Relaxed structures from a DFT study of these cases:
- an O vacancy with added F near the interface of amorphous SiO2 on amorphous InGaZnO4 (model 2)
- an O vacancy near the interface of amorphous SiO2 on amorphous InGaZnO4 (model 2)

They can include metastable forms and reference structures, such as a clean host or a free molecule. Learned potentials proposed many of the starting structures, and made any amorphous part.

A periodic cell (FGa20In20O149Si35Zn20, net moment 1 μB), relaxed in r2SCAN:
245
Lattice="11 0 0 0 11 0 0 0 26.7144" pbc="T T T"
O 4.698 3.134 0.041
O 3.48 9.208 0.002
In 8.454 5.57 0.097
O 6.802 1.307 0.187
In 0.018 8.786 0.305
Zn 8.716 0.936 0.378
O 7.237 3.809 0.495
Zn 0.19 3.456 0.616
O 6.878 6.879 0.654
O 6.758 9.398 0.896
Ga 2.462 10.543 0.899
O 9.689 10.377 0.959
Zn 5.74 10.997 1.02
Zn 2.742 7.587 1.242
O 9.725 7.588 1.319
O 1.451 0.972 1.39
O 9.669 2.318 1.41
Zn 2.625 2.434 1.636
O 4.024 6.253 1.679
O 4.072 0.083 1.834
O 1.499 9.23 1.812
O 9.006 5.194 2.097
O 0.887 4.406 2.213
Zn 10.652 0.705 2.252
In 8.464 9.136 2.303
Zn 10.818 6.248 2.354
In 8.051 3.304 2.533
In 5.814 6.593 2.544
O 1.569 6.92 2.893
O 3.436 3.259 3.078
In 2.849 5.256 3.182
O 6.66 1.984 3.353
O 7.504 7.584 3.464
Ga 4.534 10.267 3.487
O 8.945 10.818 3.472
O 6.776 5.013 3.659
Ga 1.669 8.604 3.665
O 3.559 8.743 3.726
O 6.353 10.17 3.721
Ga 8.517 5.881 3.835
O 0.314 1.555 3.966
Zn 4.877 2.406 4.04
In 0.193 3.591 3.979
Ga 7.393 0.63 4.432
O 9.188 3.922 4.375
O 4.455 6.224 4.41
O 10.132 6.577 4.375
O 3.902 0.629 4.563
Zn 1.98 0.86 4.575
O 0.964 10.033 4.63
Zn 10.155 0.09 5.046
Zn 6.892 8.629 5.122
O 1.618 4.691 5.158
Ga 5.764 5.127 5.329
Ga 3.737 7.672 5.456
O 8.717 1.306 5.626
O 4.619 3.613 5.635
O 1.806 7.787 5.556
O 5.064 8.964 5.972
In 0.267 6.338 6.146
O 6.651 6.71 6.147
O 8.337 9.524 6.064
O 6.255 0.942 6.22
Ga 2.828 3.65 6.186
O 2.297 1.859 6.297
In 9.024 3.227 6.425
O 7.069 4.208 6.423
Ga 1.113 9.475 6.492
In 4.437 10.978 6.56
O 0.014 10.989 6.887
O 3.97 6.652 7.046
O 9.56 5.305 7.121
Zn 7.942 0.38 7.278
Zn 6.157 2.676 7.281
Ga 7.746 5.781 7.345
O 2.72 9.897 7.271
O 10.876 3.02 7.437
Ga 0.872 1.488 7.482
Zn 5.565 7.705 7.527
O 10.883 8.318 7.454
Ga 9.053 8.816 7.569
O 2.833 4.107 7.95
O 8.051 2.251 8.14
O 1.07 6.093 8.219
Ga 2.973 5.952 8.401
O 8.205 7.394 8.375
O 4.441 0.62 8.598
Zn 10.973 4.519 8.674
O 8.399 10.116 8.772
Zn 3.356 2.489 8.9
O 5.422 3.056 9.024
O 5.421 8.761 9.05
O 1.677 1.425 9.131
O 7.197 5.235 9.092
In 3.525 9.719 9.202
Ga 0.664 7.81 9.252
O 2.58 7.741 9.573
Ga 8.609 2.695 9.82
O 4.181 5.762 9.836
Ga 8.711 6.173 9.845
Ga 5.655 4.64 9.942
O 0.526 9.578 10.037
Zn 9.849 10.562 10.018
O 9.971 1.5 10.168
O 9.498 4.381 10.17
O 10.324 7.076 10.265
In 7.043 8.95 10.297
In 5.295 1.337 10.446
Ga 0.693 1.994 10.558
O 3.706 2.637 10.878
O 1.049 3.803 10.886
O 7.371 2.153 11.12
O 3.49 10.603 11.084
Ga 3.694 7.083 11.154
O 7.876 7.125 11.206
O 6.106 10.614 11.336
O 8.748 9.742 11.525
Ga 2.751 3.907 11.692
O 5.903 4.74 11.777
In 1.564 10.116 11.768
Zn 10.585 4.672 11.939
O 5.296 7.863 11.886
O 0.894 1.097 12.137
O 2.979 5.686 12.26
In 9.655 7.947 12.272
O 2.701 8.271 12.305
In 7.663 0.401 12.44
Zn 6.916 3.384 12.688
In 6.68 6.418 12.795
In 4.405 9.649 12.766
O 10.769 6.297 12.885
Zn 1.456 7.051 13.188
O 0.294 9.067 13.331
O 6.202 1.817 13.501
O 2.61 3.418 13.469
O 10.331 3.444 13.634
O 8.067 4.727 13.565
O 2.43 10.501 13.833
O 8.957 0.699 13.914
In 0.966 2.103 13.925
O 8.154 7.595 13.862
O 5.575 10.465 14.231
In 3.468 5.099 14.282
O 5.276 6.246 14.447
Si 1.128 9.861 14.514
Si 9.165 4.08 14.596
Si 5.617 0.985 14.774
O 0.162 0.075 15.043
O 2.16 6.51 15.109
Si 9.522 10.972 15.203
O 4.175 1.569 15.253
Si 8.152 8.108 15.394
O 8.995 9.473 15.417
O 8.297 3.022 15.478
Si 5.288 7.268 15.74
O 4.006 8.255 15.66
O 1.653 2.478 15.777
O 9.848 5.004 15.765
O 6.585 8.189 15.828
O 1.416 8.921 15.793
O 6.597 1.131 16.074
Si 2.502 7.772 16.084
Si 3.185 2.441 16.16
O 3.879 4.021 16.187
Si 7.972 1.849 16.532
O 8.796 7.192 16.544
O 9.185 0.783 16.555
O 5.088 6.26 16.999
Si 9.39 5.808 17.092
Si 4.65 4.779 17.458
O 3.21 1.991 17.706
O 2.523 7.51 17.668
O 5.923 3.927 17.874
O 7.927 2.404 18.05
O 8.284 5.03 17.987
O 10.588 6.165 18.123
O 0.775 0.79 18.286
Si 7.383 3.824 18.564
O 3.647 4.846 18.698
Si 2.01 1.787 18.761
O 9.831 9.761 19.023
Si 2.52 7.922 19.23
O 1.355 3.184 19.253
Si 10.787 0.062 19.358
O 2.915 9.462 19.502
Si 10.814 6.556 19.682
O 1.06 7.566 19.803
O 2.811 1.08 19.986
O 9.788 1.164 20.035
O 3.562 7.046 20.079
O 7.296 3.856 20.178
Si 3.771 5.459 20.2
O 9.593 7.448 20.312
Si 9.16 9.011 20.34
O 0.094 5.169 20.497
O 0.804 10.544 20.526
Si 2.408 10.615 20.529
O 7.537 9.049 20.586
Si 1.209 3.987 20.654
O 5.246 5.334 20.791
O 2.625 4.694 21.05
Si 9.122 0.676 21.432
Si 6.475 4.511 21.422
O 7.505 0.568 21.456
O 9.568 10.068 21.569
O 0.86 2.867 21.778
Si 6.992 10.04 21.78
O 5.396 9.966 21.859
O 2.927 10.491 22.038
O 7.441 5.491 22.248
O 5.791 3.409 22.369
O 9.637 1.667 22.596
Si 4.312 10.678 22.831
Si 0.147 2.133 23.021
O 4.789 1.18 23.123
O 8.864 7.487 23.262
O 7.497 9.707 23.303
O 9.754 5.066 23.421
Si 8.38 5.933 23.489
O 0.771 0.72 23.59
Si 5.176 2.653 23.639
Si 8.624 8.851 24.072
O 0.225 3.146 24.264
O 3.82 3.268 24.309
O 1.129 5.681 24.334
O 10.037 9.645 24.29
O 4.121 10.008 24.276
Si 10.848 4.697 24.538
O 3.047 7.61 24.588
Si 0.05 10.833 24.737
O 6.338 2.71 24.786
O 7.693 5.761 24.91
Si 2.189 6.425 25.313
Si 4.002 8.743 25.251
F 10.02 0.926 25.407
O 5.505 8.186 25.484
O 8.117 8.522 25.584
Si 3.435 3.724 25.836
O 3.297 5.339 25.797
O 1.042 10.212 25.826
O 10.316 4.743 26.08
Si 6.272 2.797 26.408
O 2.117 3.13 26.546
Si 6.774 8.223 26.468
O 1.387 7.104 26.555

A periodic cell (FGa20In20O149Si35Zn20, net moment 1 μB), relaxed in r2SCAN:
245
Lattice="11 0 0 0 11 0 0 0 26.7144" pbc="T T T"
In 8.286 5.727 0.032
O 6.799 1.4 0.147
In 10.961 9.008 0.081
O 3.559 9.026 0.163
Zn 8.687 1.029 0.411
O 7.195 3.899 0.528
O 6.672 6.902 0.73
O 6.841 9.494 0.837
O 9.735 10.576 0.945
Zn 5.768 0.06 0.958
Zn 10.511 3.909 0.972
Ga 2.528 10.496 1.12
Zn 2.644 7.542 1.242
O 9.714 7.856 1.355
O 9.466 2.38 1.607
O 3.945 6.224 1.687
O 4.169 0.026 1.85
Zn 2.288 2.559 1.809
O 1.416 9.168 1.797
O 9.099 5.274 2.005
O 1.578 0.845 2.092
O 1.003 4.081 2.164
In 8.457 9.242 2.314
Zn 10.557 0.78 2.41
Zn 10.68 6.64 2.435
In 7.862 3.394 2.604
In 5.696 6.669 2.603
O 1.495 6.85 2.941
O 3.541 3.331 2.963
In 2.843 5.253 3.218
O 6.579 1.969 3.37
O 7.473 7.61 3.447
Ga 4.563 10.236 3.514
O 8.926 10.878 3.501
O 6.74 5.051 3.618
Ga 1.627 8.598 3.648
O 3.529 8.732 3.7
O 6.377 10.159 3.739
Ga 8.48 5.938 3.825
Zn 4.798 2.383 4.031
In 0.129 3.659 4.035
O 0.15 1.641 4.2
Zn 1.905 0.831 4.297
O 9.114 4.038 4.363
O 4.438 6.252 4.428
O 10.063 6.678 4.415
O 3.848 0.615 4.51
Ga 7.339 0.657 4.465
O 0.909 10.028 4.611
Zn 10.076 0.097 5.136
Zn 6.887 8.648 5.13
O 1.615 4.707 5.152
Ga 5.732 5.137 5.332
Ga 3.705 7.709 5.468
O 1.782 7.8 5.547
O 4.588 3.625 5.618
O 8.634 1.346 5.659
O 5.022 9.013 5.95
O 6.639 6.736 6.123
O 8.334 9.56 6.058
O 6.182 0.952 6.226
Ga 2.801 3.626 6.184
In 0.238 6.369 6.167
O 2.333 1.819 6.262
In 9.006 3.254 6.431
O 7.037 4.231 6.411
In 4.306 0.067 6.533
Ga 1.083 9.494 6.47
O 10.976 10.982 6.921
O 3.963 6.671 7.04
O 9.538 5.317 7.118
Zn 7.865 0.407 7.306
Zn 6.126 2.694 7.267
Ga 7.727 5.808 7.33
O 2.684 9.89 7.269
Ga 0.878 1.493 7.418
O 10.89 3.041 7.386
O 10.863 8.323 7.442
Zn 5.552 7.747 7.498
Ga 9.04 8.846 7.566
O 2.81 4.114 7.94
O 8.025 2.283 8.14
O 1.06 6.1 8.214
Ga 2.964 5.961 8.387
O 8.193 7.415 8.358
O 4.413 0.631 8.592
Zn 0.006 4.497 8.685
O 8.367 10.136 8.769
Zn 3.336 2.493 8.89
O 5.402 3.067 9.013
O 5.411 8.759 9.045
O 1.652 1.436 9.088
O 7.184 5.252 9.072
Ga 0.656 7.822 9.24
In 3.526 9.722 9.184
O 2.57 7.751 9.56
Ga 8.589 2.709 9.819
O 4.17 5.767 9.821
Ga 8.707 6.181 9.82
Ga 5.648 4.65 9.925
O 0.501 9.584 10.024
Zn 9.829 10.576 10.009
O 9.951 1.512 10.155
O 9.486 4.39 10.154
O 10.316 7.081 10.247
In 7.028 8.952 10.293
In 5.278 1.345 10.436
Ga 0.68 1.994 10.523
O 1.033 3.813 10.835
O 3.681 2.632 10.861
O 7.353 2.159 11.112
Ga 3.691 7.09 11.137
O 3.484 10.604 11.067
O 7.87 7.128 11.182
O 6.093 10.623 11.319
O 8.732 9.746 11.514
Ga 2.732 3.915 11.66
In 1.559 10.119 11.74
O 5.897 4.741 11.76
Zn 10.572 4.68 11.914
O 5.294 7.869 11.871
O 0.892 1.101 12.103
O 2.97 5.689 12.236
In 9.652 7.952 12.248
O 2.698 8.272 12.288
In 7.642 0.402 12.434
Zn 6.916 3.391 12.679
In 6.68 6.419 12.77
In 4.396 9.653 12.755
O 10.765 6.302 12.862
Zn 1.456 7.043 13.162
O 0.294 9.073 13.3
O 2.594 3.416 13.434
O 6.186 1.832 13.49
O 8.073 4.739 13.54
O 10.337 3.462 13.607
O 8.155 7.59 13.833
O 2.437 10.502 13.803
O 8.982 0.721 13.864
In 0.953 2.103 13.892
O 5.596 10.469 14.203
In 3.468 5.083 14.253
O 5.28 6.224 14.417
Si 1.135 9.86 14.482
Si 9.173 4.097 14.573
Si 5.614 0.986 14.759
O 0.17 0.073 15.01
O 2.165 6.5 15.075
O 4.161 1.54 15.24
Si 9.53 10.98 15.154
O 8.302 3.029 15.437
Si 8.159 8.111 15.361
O 8.978 9.49 15.355
O 4.019 8.242 15.614
O 1.638 2.47 15.743
O 9.857 5.014 15.749
Si 5.295 7.247 15.708
O 6.594 8.163 15.807
O 1.428 8.915 15.754
Si 2.513 7.765 16.041
O 6.601 1.143 16.052
Si 3.166 2.418 16.137
O 3.874 3.993 16.153
O 9.195 0.785 16.507
Si 7.988 1.852 16.491
O 8.843 7.225 16.51
O 5.09 6.236 16.962
Si 9.399 5.831 17.073
Si 4.653 4.753 17.418
O 2.538 7.503 17.623
O 3.177 1.961 17.678
O 5.926 3.897 17.832
O 8.258 5.057 17.923
O 7.973 2.412 18.005
O 10.569 6.18 18.139
O 0.747 0.797 18.411
Si 7.399 3.824 18.504
O 3.645 4.83 18.653
Si 2.023 1.781 18.787
Si 2.568 7.925 19.181
O 9.861 9.786 19.249
O 1.398 3.195 19.262
O 2.98 9.466 19.43
Si 10.853 0.06 19.559
Si 10.85 6.561 19.693
O 1.122 7.547 19.776
O 2.885 1.089 19.98
O 3.644 7.057 20.001
O 7.338 3.837 20.113
Si 3.797 5.466 20.142
O 9.922 1.133 20.367
O 9.671 7.427 20.41
O 0.115 5.164 20.493
Si 2.555 10.602 20.515
Si 1.254 4.019 20.646
Si 9.282 8.989 20.587
O 0.957 10.511 20.627
O 5.252 5.254 20.736
O 2.648 4.762 21.026
O 7.692 9.054 20.958
Si 6.483 4.435 21.35
Si 9.404 0.568 21.806
O 0.967 2.916 21.794
O 9.825 9.956 21.832
O 7.785 0.526 21.939
O 3.198 10.444 21.961
O 5.853 3.245 22.243
O 7.376 5.45 22.198
Si 7.248 9.995 22.236
O 5.657 9.881 22.339
O 10.071 1.476 22.96
Si 4.389 10.6 23.017
Si 0.476 2.256 23.164
O 4.818 1.113 23.373
O 9.606 4.897 23.42
O 8.86 7.338 23.362
Si 8.264 5.825 23.489
Si 5.269 2.637 23.6
O 7.852 9.664 23.712
O 1.468 1.193 23.926
O 3.922 3.395 24.161
O 0.45 3.4 24.296
O 0.905 5.958 24.29
Si 8.89 8.603 24.375
O 3.88 9.908 24.378
Si 10.758 4.832 24.528
O 6.409 2.804 24.752
O 3.184 7.349 24.803
O 10.317 9.129 24.841
O 7.491 5.583 24.858
Si 2.018 6.379 25.391
O 5.585 8.31 25.421
Si 3.997 8.645 25.375
Si 1.38 1.181 25.542
Si 3.425 3.546 25.693
O 8.17 8.092 25.773
O 2.709 4.966 25.921
F 10.895 1.608 26.017
O 10.176 4.881 26.058
O 2.367 2.349 26.19
O 1.626 10.756 26.2
Si 6.284 2.895 26.37
Si 6.742 8.234 26.52
O 1.27 7.151 26.594
O 4.7 3.214 26.662

A periodic cell (FGa20In20O149Si35Zn20, charge +1), relaxed in r2SCAN:
245
Lattice="11 0 0 0 11 0 0 0 26.7144" pbc="T T T"
O 3.493 9.211 0.029
O 4.67 3.12 0.067
In 8.421 5.516 0.088
O 6.78 1.29 0.209
In 10.995 8.799 0.325
Zn 8.7 0.952 0.39
O 7.208 3.786 0.529
Zn 0.198 3.454 0.624
O 6.881 6.857 0.671
O 6.743 9.372 0.917
Ga 2.431 10.549 0.889
O 9.672 10.397 0.978
Zn 5.695 10.949 0.962
Zn 2.736 7.601 1.246
O 1.449 0.979 1.447
O 9.658 2.33 1.434
O 9.731 7.635 1.401
Zn 2.657 2.421 1.642
O 4.024 6.271 1.687
O 4.057 0.103 1.829
O 1.49 9.237 1.825
O 8.995 5.204 2.098
O 0.878 4.427 2.224
Zn 10.64 0.718 2.272
In 8.448 9.161 2.323
Zn 10.818 6.261 2.359
In 8.045 3.315 2.557
In 5.813 6.599 2.551
O 1.572 6.929 2.908
O 3.426 3.273 3.096
In 2.845 5.268 3.182
O 6.658 2.011 3.394
O 7.492 7.597 3.477
Ga 4.528 10.292 3.48
O 8.934 10.833 3.493
O 6.777 5.029 3.672
Ga 1.668 8.618 3.669
O 3.557 8.765 3.739
O 6.344 10.185 3.737
Ga 8.514 5.901 3.831
O 0.299 1.571 3.994
In 0.189 3.602 3.978
Zn 4.869 2.423 4.061
O 9.192 3.926 4.383
O 4.452 6.238 4.41
O 10.128 6.575 4.388
Ga 7.381 0.643 4.455
O 3.894 0.643 4.57
Zn 1.971 0.869 4.58
O 0.96 10.043 4.636
Zn 10.142 0.098 5.066
Zn 6.881 8.643 5.136
O 1.599 4.699 5.165
Ga 5.755 5.143 5.339
Ga 3.731 7.685 5.46
O 8.708 1.317 5.647
O 4.603 3.637 5.643
O 1.798 7.794 5.562
O 5.059 8.972 5.985
O 8.335 9.531 6.068
O 6.246 0.951 6.232
Ga 2.814 3.667 6.198
In 0.254 6.351 6.162
O 6.642 6.719 6.152
O 2.289 1.875 6.298
In 9.019 3.239 6.437
O 7.063 4.215 6.423
Ga 1.108 9.485 6.497
In 4.432 10.983 6.567
O 0.012 -0.001 6.892
O 3.962 6.654 7.04
O 9.553 5.313 7.11
Zn 7.939 0.393 7.3
Zn 6.158 2.687 7.293
Ga 7.743 5.79 7.346
O 2.716 9.905 7.274
O 10.876 3.036 7.435
Ga 0.866 1.5 7.487
Zn 5.556 7.705 7.537
O 10.873 8.328 7.452
Ga 9.041 8.826 7.58
O 2.818 4.124 7.96
O 8.044 2.264 8.15
O 1.057 6.099 8.214
Ga 2.964 5.974 8.405
O 8.201 7.395 8.371
O 4.437 0.626 8.601
Zn 10.99 4.513 8.705
O 8.386 10.122 8.779
Zn 3.347 2.504 8.907
O 5.407 3.069 9.024
O 1.674 1.434 9.13
O 7.192 5.238 9.086
O 5.412 8.767 9.051
In 3.52 9.727 9.209
Ga 0.651 7.821 9.256
O 2.566 7.748 9.56
Ga 8.601 2.696 9.835
O 4.184 5.784 9.83
Ga 8.703 6.176 9.848
Ga 5.651 4.652 9.943
O 0.505 9.586 10.039
Zn 9.821 10.567 10.046
O 9.97 1.504 10.156
O 9.491 4.384 10.169
O 10.313 7.081 10.26
In 7.013 8.946 10.327
In 5.292 1.354 10.45
Ga 0.69 1.993 10.562
O 3.699 2.643 10.879
O 1.04 3.81 10.866
O 7.359 2.15 11.124
O 3.471 10.601 11.087
Ga 3.694 7.083 11.163
O 7.865 7.123 11.206
O 6.083 10.626 11.328
O 8.716 9.74 11.536
Ga 2.737 3.908 11.697
O 5.905 4.745 11.772
In 1.548 10.116 11.77
Zn 10.577 4.667 11.949
O 5.296 7.879 11.884
O 0.891 1.102 12.14
O 2.983 5.682 12.261
In 9.643 7.948 12.281
O 2.691 8.265 12.297
In 7.613 0.388 12.478
Zn 6.917 3.391 12.693
In 6.675 6.418 12.806
In 4.377 9.651 12.784
O 10.767 6.301 12.873
Zn 1.453 7.047 13.198
O 0.287 9.068 13.323
O 6.178 1.839 13.505
O 2.584 3.419 13.467
O 10.325 3.453 13.634
O 8.067 4.735 13.557
O 2.428 10.487 13.829
O 8.961 0.707 13.897
In 0.946 2.102 13.937
O 8.149 7.593 13.862
O 5.597 10.481 14.205
In 3.454 5.087 14.297
O 5.262 6.239 14.44
Si 1.12 9.857 14.514
Si 9.157 4.089 14.601
Si 5.607 0.995 14.779
O 0.156 0.076 15.031
O 2.152 6.508 15.107
Si 9.514 10.979 15.194
O 4.157 1.551 15.259
Si 8.146 8.11 15.396
O 8.978 9.482 15.4
O 8.285 3.027 15.468
O 3.998 8.252 15.647
Si 5.278 7.26 15.738
O 1.643 2.474 15.781
O 9.836 5.012 15.77
O 6.576 8.18 15.821
O 1.405 8.915 15.788
O 6.591 1.14 16.073
Si 2.496 7.771 16.086
Si 3.173 2.428 16.173
O 3.873 4.007 16.19
O 9.181 0.793 16.544
Si 7.968 1.859 16.533
O 8.801 7.206 16.546
O 5.073 6.25 16.991
Si 9.38 5.816 17.101
Si 4.641 4.77 17.464
O 3.199 1.981 17.716
O 2.523 7.515 17.669
O 5.913 3.92 17.884
O 7.931 2.413 18.049
O 8.261 5.042 17.983
O 10.573 6.161 18.139
O 0.771 0.78 18.309
Si 7.377 3.829 18.571
O 3.635 4.842 18.701
Si 2.006 1.777 18.781
O 9.828 9.756 19.058
Si 2.519 7.919 19.235
O 1.352 3.174 19.271
Si 10.788 0.055 19.389
O 2.914 9.458 19.513
Si 10.812 6.55 19.698
O 1.06 7.558 19.805
O 2.814 1.073 20.003
O 9.791 1.158 20.069
O 3.563 7.042 20.079
O 7.296 3.857 20.185
Si 3.767 5.455 20.203
O 9.599 7.44 20.343
Si 9.167 9.003 20.378
O 0.093 5.162 20.512
Si 2.413 10.607 20.546
O 7.545 9.04 20.636
O 0.808 10.54 20.554
Si 1.209 3.983 20.669
O 5.241 5.324 20.793
O 2.625 4.692 21.06
Si 6.474 4.513 21.427
O 7.516 0.563 21.502
Si 9.132 0.669 21.467
O 9.579 10.06 21.61
O 0.869 2.866 21.802
Si 7.007 10.034 21.828
O 5.412 9.958 21.915
O 2.938 10.48 22.054
O 7.435 5.504 22.25
O 5.798 3.417 22.392
O 9.653 1.656 22.634
Si 4.313 10.679 22.857
Si 0.161 2.131 23.045
O 4.775 1.187 23.148
O 8.883 7.479 23.298
O 9.733 5.044 23.441
O 7.523 9.708 23.354
Si 8.371 5.93 23.496
O 0.79 0.721 23.629
Si 5.168 2.661 23.652
Si 8.648 8.842 24.109
O 0.237 3.148 24.288
O 3.813 3.283 24.325
O 4.116 10.015 24.309
O 1.103 5.696 24.356
O 10.068 9.627 24.362
Si 10.837 4.694 24.552
O 3.041 7.609 24.621
O 6.32 2.709 24.813
Si 0.066 10.844 24.776
O 7.668 5.755 24.913
Si 2.165 6.432 25.335
Si 4.005 8.74 25.271
F 10.025 0.932 25.438
O 5.51 8.179 25.5
O 8.136 8.501 25.622
Si 3.413 3.721 25.85
O 3.256 5.335 25.837
O 1.056 10.244 25.887
O 10.302 4.735 26.099
Si 6.243 2.779 26.431
Si 6.779 8.2 26.481
O 2.102 3.11 26.566
O 1.362 7.122 26.575

A periodic cell (FGa20In20O149Si35Zn20, charge +1), relaxed in r2SCAN:
245
Lattice="11 0 0 0 11 0 0 0 26.7144" pbc="T T T"
In 8.28 5.71 0.008
In 10.971 9.024 0.09
O 6.8 1.4 0.173
O 3.58 9.044 0.175
Zn 8.689 1.043 0.42
O 7.202 3.893 0.54
O 6.685 6.891 0.738
O 6.85 9.482 0.843
Zn 5.754 0.029 0.911
Zn 10.516 3.913 0.959
O 9.741 10.596 0.957
Ga 2.539 10.509 1.131
Zn 2.664 7.556 1.238
O 9.738 7.894 1.393
O 9.478 2.393 1.623
O 3.961 6.234 1.69
Zn 2.301 2.573 1.774
O 1.432 9.179 1.809
O 4.183 0.043 1.855
O 9.109 5.29 2.001
O 1.595 0.86 2.115
O 1.005 4.094 2.159
In 8.46 9.264 2.32
Zn 10.572 0.786 2.414
Zn 10.705 6.647 2.42
In 7.874 3.404 2.608
In 5.716 6.666 2.602
O 1.514 6.856 2.942
O 3.516 3.33 2.988
In 2.854 5.263 3.212
O 6.591 2 3.405
O 7.483 7.619 3.45
Ga 4.579 10.251 3.515
O 8.932 10.895 3.511
O 6.764 5.061 3.623
Ga 1.642 8.606 3.649
O 3.543 8.746 3.708
O 6.392 10.172 3.746
Ga 8.501 5.951 3.811
Zn 4.799 2.394 4.038
In 0.138 3.657 4.016
O 0.157 1.649 4.208
Zn 1.919 0.843 4.295
O 9.139 4.041 4.361
O 4.452 6.26 4.419
O 10.089 6.67 4.407
O 3.865 0.622 4.521
Ga 7.35 0.673 4.479
O 0.924 10.034 4.612
Zn 10.083 0.1 5.141
O 1.597 4.712 5.147
Zn 6.901 8.658 5.133
Ga 5.74 5.146 5.334
Ga 3.716 7.718 5.463
O 1.789 7.798 5.545
O 4.58 3.649 5.612
O 8.651 1.36 5.671
O 5.039 9.016 5.951
O 6.644 6.741 6.117
O 8.357 9.563 6.051
O 6.2 0.957 6.233
O 2.328 1.84 6.245
Ga 2.796 3.643 6.183
In 0.237 6.38 6.175
In 9.021 3.27 6.44
O 7.044 4.233 6.401
In 4.333 0.06 6.536
Ga 1.095 9.503 6.468
O 10.99 10.99 6.918
O 3.973 6.67 7.024
O 9.541 5.331 7.075
Zn 7.891 0.421 7.319
Zn 6.15 2.699 7.272
Ga 7.739 5.816 7.317
O 2.701 9.891 7.261
Ga 0.883 1.506 7.41
O 10.903 3.061 7.394
O 10.873 8.331 7.433
Zn 5.562 7.744 7.498
Ga 9.047 8.853 7.569
O 2.802 4.13 7.939
O 8.037 2.297 8.143
O 1.063 6.104 8.203
O 8.204 7.415 8.344
Ga 2.971 5.983 8.382
O 4.424 0.637 8.586
Zn 0.091 4.469 8.746
O 8.372 10.139 8.766
Zn 3.345 2.504 8.88
O 5.401 3.079 9.002
O 5.418 8.768 9.033
O 1.667 1.442 9.073
O 7.198 5.251 9.053
Ga 0.659 7.831 9.236
In 3.534 9.729 9.184
O 2.573 7.754 9.539
Ga 8.6 2.71 9.828
O 4.189 5.785 9.804
Ga 8.717 6.179 9.811
Ga 5.662 4.662 9.914
O 0.499 9.591 10.017
Zn 9.817 10.577 10.029
O 9.966 1.513 10.136
O 9.495 4.391 10.149
O 10.32 7.086 10.233
In 7.014 8.945 10.311
In 5.288 1.361 10.434
Ga 0.696 1.983 10.514
O 3.682 2.635 10.85
O 1.037 3.821 10.786
O 7.356 2.154 11.106
Ga 3.705 7.088 11.136
O 3.48 10.601 11.062
O 7.873 7.121 11.171
O 6.083 10.632 11.301
O 8.715 9.74 11.515
Ga 2.731 3.917 11.648
O 5.912 4.743 11.742
In 1.557 10.115 11.736
Zn 10.57 4.668 11.917
O 5.308 7.882 11.856
O 0.905 1.105 12.095
O 2.986 5.684 12.223
In 9.652 7.949 12.247
O 2.703 8.265 12.271
In 7.607 0.387 12.46
Zn 6.928 3.395 12.675
O 10.777 6.301 12.839
In 6.687 6.415 12.769
In 4.384 9.651 12.763
Zn 1.464 7.04 13.163
O 0.298 9.069 13.283
O 2.571 3.42 13.415
O 6.17 1.849 13.479
O 8.085 4.744 13.523
O 10.341 3.466 13.596
O 8.992 0.723 13.84
O 8.162 7.585 13.821
O 2.442 10.488 13.792
In 0.945 2.097 13.895
O 5.622 10.484 14.17
In 3.461 5.069 14.257
O 5.273 6.218 14.396
Si 1.135 9.853 14.474
Si 9.177 4.102 14.568
Si 5.612 0.997 14.753
O 0.173 0.072 14.989
O 2.165 6.497 15.064
Si 9.53 10.983 15.138
O 4.153 1.527 15.235
O 8.974 9.493 15.33
O 8.303 3.028 15.417
Si 8.161 8.11 15.352
O 4.018 8.239 15.589
O 1.639 2.469 15.737
O 9.856 5.02 15.743
Si 5.293 7.241 15.691
O 1.424 8.907 15.742
O 6.592 8.157 15.781
O 6.604 1.15 16.038
Si 2.515 7.763 16.035
Si 3.164 2.408 16.142
O 3.875 3.983 16.147
O 9.197 0.788 16.488
Si 7.992 1.858 16.481
O 8.847 7.23 16.501
O 5.086 6.229 16.941
Si 9.398 5.836 17.071
Si 4.654 4.748 17.413
O 2.549 7.509 17.615
O 3.173 1.952 17.68
O 5.926 3.892 17.826
O 8.25 5.061 17.912
O 7.981 2.417 17.993
O 10.564 6.181 18.14
O 0.747 0.794 18.422
Si 7.4 3.825 18.499
O 3.646 4.832 18.646
Si 2.025 1.777 18.797
Si 2.574 7.927 19.177
O 1.403 3.193 19.268
O 9.861 9.789 19.265
O 2.984 9.467 19.43
Si 10.856 0.058 19.574
Si 10.853 6.562 19.695
O 1.126 7.548 19.765
O 2.889 1.087 19.988
O 3.65 7.058 19.994
O 7.34 3.832 20.108
Si 3.802 5.467 20.137
O 9.93 1.132 20.388
O 9.678 7.427 20.42
O 0.122 5.166 20.494
Si 2.56 10.598 20.521
Si 1.261 4.021 20.649
Si 9.288 8.988 20.602
O 0.963 10.507 20.637
O 5.259 5.253 20.727
O 2.656 4.764 21.025
O 7.699 9.052 20.98
Si 6.491 4.44 21.344
Si 9.417 0.565 21.826
O 0.978 2.924 21.805
O 9.833 9.952 21.852
O 7.798 0.525 21.971
O 3.203 10.437 21.969
O 7.392 5.46 22.182
O 5.865 3.263 22.259
Si 7.257 9.995 22.255
O 5.666 9.888 22.358
O 10.09 1.471 22.98
Si 4.393 10.608 23.021
Si 0.491 2.261 23.172
O 4.811 1.126 23.372
O 9.612 4.89 23.422
O 8.882 7.331 23.376
Si 8.272 5.822 23.478
Si 5.272 2.645 23.604
O 7.853 9.652 23.736
O 1.486 1.206 23.947
O 3.928 3.405 24.178
O 0.465 3.406 24.309
O 0.906 5.97 24.304
Si 8.903 8.597 24.384
O 3.894 9.925 24.394
Si 10.765 4.836 24.526
O 6.407 2.795 24.769
O 7.485 5.574 24.842
O 3.186 7.364 24.821
O 10.323 9.136 24.86
Si 2.019 6.39 25.402
O 5.595 8.307 25.432
Si 4.008 8.656 25.381
Si 1.386 1.198 25.558
Si 3.432 3.562 25.705
O 8.189 8.069 25.789
O 2.711 4.979 25.94
F 10.904 1.628 26.044
O 10.178 4.887 26.059
O 2.372 2.366 26.223
O 1.629 10.772 26.223
Si 6.282 2.892 26.382
Si 6.756 8.222 26.523
O 1.274 7.16 26.612
O 4.702 3.225 26.684
